Relaxed structures: LaYCu2In6

In LaYCu2In6, every In atom was replaced by Al or Ga. Each began in the structure of LaYCu2In6, and the atoms and the lattice relaxed within its symmetry.

LaYCu2In6 (Amm2), relaxed in r2SCAN+SOC:
{"group": "Amm2", "cell": {"a": 6.29, "b": 6.287, "c": 11.749}, "sites": [["Cu", "2a", 0, 0, 0.6224], ["Cu", "2b", 0.5, 0, 0.1215], ["In", "2a", 0, 0, 0.4102], ["In", "2b", 0.5, 0, 0.9099], ["In", "8f", 0.2496, 0.2491, 0.2419], ["La", "2b", 0.5, 0, 0.5066], ["Y", "2a", 0, 0, 0.0101]]}

LaYCu2Al6 (Amm2), relaxed in r2SCAN:
{"group": "Amm2", "cell": {"a": 5.956, "b": 5.949, "c": 10.626}, "sites": [["Al", "2a", 0, 0, 0.406], ["Al", "2b", 0.5, 0, 0.9047], ["Al", "8f", 0.2473, 0.2488, 0.2467], ["Cu", "2a", 0, 0, 0.6292], ["Cu", "2b", 0.5, 0, 0.1292], ["La", "2b", 0.5, 0, 0.4972], ["Y", "2a", 0, 0, 0.9954]]}

LaYCu2Al6 (Amm2), relaxed in PBEsol:
{"group": "Amm2", "cell": {"a": 5.921, "b": 5.916, "c": 10.563}, "sites": [["Al", "2a", 0, 0, 0.4066], ["Al", "2b", 0.5, 0, 0.9057], ["Al", "8f", 0.2478, 0.249, 0.2463], ["Cu", "2a", 0, 0, 0.6291], ["Cu", "2b", 0.5, 0, 0.1291], ["La", "2b", 0.5, 0, 0.4971], ["Y", "2a", 0, 0, 0.9958]]}

LaYCu2Al6 (Amm2), relaxed in r2SCAN+SOC:
{"group": "Amm2", "cell": {"a": 5.956, "b": 5.949, "c": 10.626}, "sites": [["Al", "2a", 0, 0, 0.406], ["Al", "2b", 0.5, 0, 0.9047], ["Al", "8f", 0.2473, 0.2488, 0.2467], ["Cu", "2a", 0, 0, 0.6292], ["Cu", "2b", 0.5, 0, 0.1292], ["La", "2b", 0.5, 0, 0.4972], ["Y", "2a", 0, 0, 0.9955]]}

LaYCu2Al6 (Amm2), relaxed in HSE06:
{"group": "Amm2", "cell": {"a": 5.961, "b": 5.955, "c": 10.674}, "sites": [["Al", "2a", 0, 0, 0.4058], ["Al", "2b", 0.5, 0, 0.9049], ["Al", "8f", 0.2476, 0.2492, 0.2473], ["Cu", "2a", 0, 0, 0.6287], ["Cu", "2b", 0.5, 0, 0.129], ["La", "2b", 0.5, 0, 0.4962], ["Y", "2a", 0, 0, 0.9947]]}

LaYCu2Ga6 (Amm2), relaxed in PBEsol:
{"group": "Amm2", "cell": {"a": 5.886, "b": 5.873, "c": 10.374}, "sites": [["Cu", "2a", 0, 0, 0.6296], ["Cu", "2b", 0.5, 0, 0.1299], ["Ga", "2a", 0, 0, 0.4039], ["Ga", "2b", 0.5, 0, 0.9034], ["Ga", "8f", 0.2476, 0.2489, 0.2477], ["La", "2b", 0.5, 0, 0.4969], ["Y", "2a", 0, 0, 0.9937]]}

LaYCu2Ga6 (Amm2), relaxed in r2SCAN+SOC:
{"group": "Amm2", "cell": {"a": 5.93, "b": 5.914, "c": 10.452}, "sites": [["Cu", "2a", 0, 0, 0.6298], ["Cu", "2b", 0.5, 0, 0.13], ["Ga", "2a", 0, 0, 0.4037], ["Ga", "2b", 0.5, 0, 0.9026], ["Ga", "8f", 0.2471, 0.2484, 0.2478], ["La", "2b", 0.5, 0, 0.4974], ["Y", "2a", 0, 0, 0.9935]]}

LaYCu2Ga6 (Amm2), relaxed in HSE06:
{"group": "Amm2", "cell": {"a": 5.91, "b": 5.901, "c": 10.642}, "sites": [["Cu", "2a", 0, 0, 0.3728], ["Cu", "2b", 0.5, 0, 0.8722], ["Ga", "2a", 0, 0, 0.5964], ["Ga", "2b", 0.5, 0, 0.0967], ["Ga", "8f", 0.2479, 0.2492, 0.7514], ["La", "2b", 0.5, 0, 0.5027], ["Y", "2a", 0, 0, 0.0053]]}

LaYCu2Al6 (Amm2), held on the lattice of LaYCu2In6, relaxed in r2SCAN:
{"group": "Amm2", "cell": {"a": 6.294, "b": 6.291, "c": 11.747}, "sites": [["Al", "2a", 0, 0, 0.4048], ["Al", "2b", 0.5, 0, 0.9056], ["Al", "8f", 0.2489, 0.2495, 0.2469], ["Cu", "2a", 0, 0, 0.6297], ["Cu", "2b", 0.5, 0, 0.1298], ["La", "2b", 0.5, 0, 0.498], ["Y", "2a", 0, 0, 0.9931]]}

LaYCu2Al6 (Amm2), held on the lattice of LaYCu2In6, relaxed in PBEsol:
{"group": "Amm2", "cell": {"a": 6.252, "b": 6.248, "c": 11.584}, "sites": [["Al", "2a", 0, 0, 0.4065], ["Al", "2b", 0.5, 0, 0.9072], ["Al", "8f", 0.2491, 0.2495, 0.2458], ["Cu", "2a", 0, 0, 0.629], ["Cu", "2b", 0.5, 0, 0.1291], ["La", "2b", 0.5, 0, 0.4978], ["Y", "2a", 0, 0, 0.9955]]}

LaYCu2Al6 (Amm2), held on the lattice of LaYCu2In6, relaxed in r2SCAN+SOC:
{"group": "Amm2", "cell": {"a": 6.291, "b": 6.287, "c": 11.744}, "sites": [["Al", "2a", 0, 0, 0.4048], ["Al", "2b", 0.5, 0, 0.9056], ["Al", "8f", 0.2489, 0.2495, 0.2468], ["Cu", "2a", 0, 0, 0.6296], ["Cu", "2b", 0.5, 0, 0.1297], ["La", "2b", 0.5, 0, 0.4981], ["Y", "2a", 0, 0, 0.9933]]}

LaYCu2Al6 (Amm2), held on the lattice of LaYCu2In6, relaxed in HSE06:
{"group": "Amm2", "cell": {"a": 6.283, "b": 6.281, "c": 11.864}, "sites": [["Al", "2a", 0, 0, 0.5966], ["Al", "2b", 0.5, 0, 0.095], ["Al", "8f", 0.2504, 0.2497, 0.2511], ["Cu", "2a", 0, 0, 0.3723], ["Cu", "2b", 0.5, 0, 0.8724], ["La", "2b", 0.5, 0, 0.5027], ["Y", "2a", 0, 0, 0.0081]]}
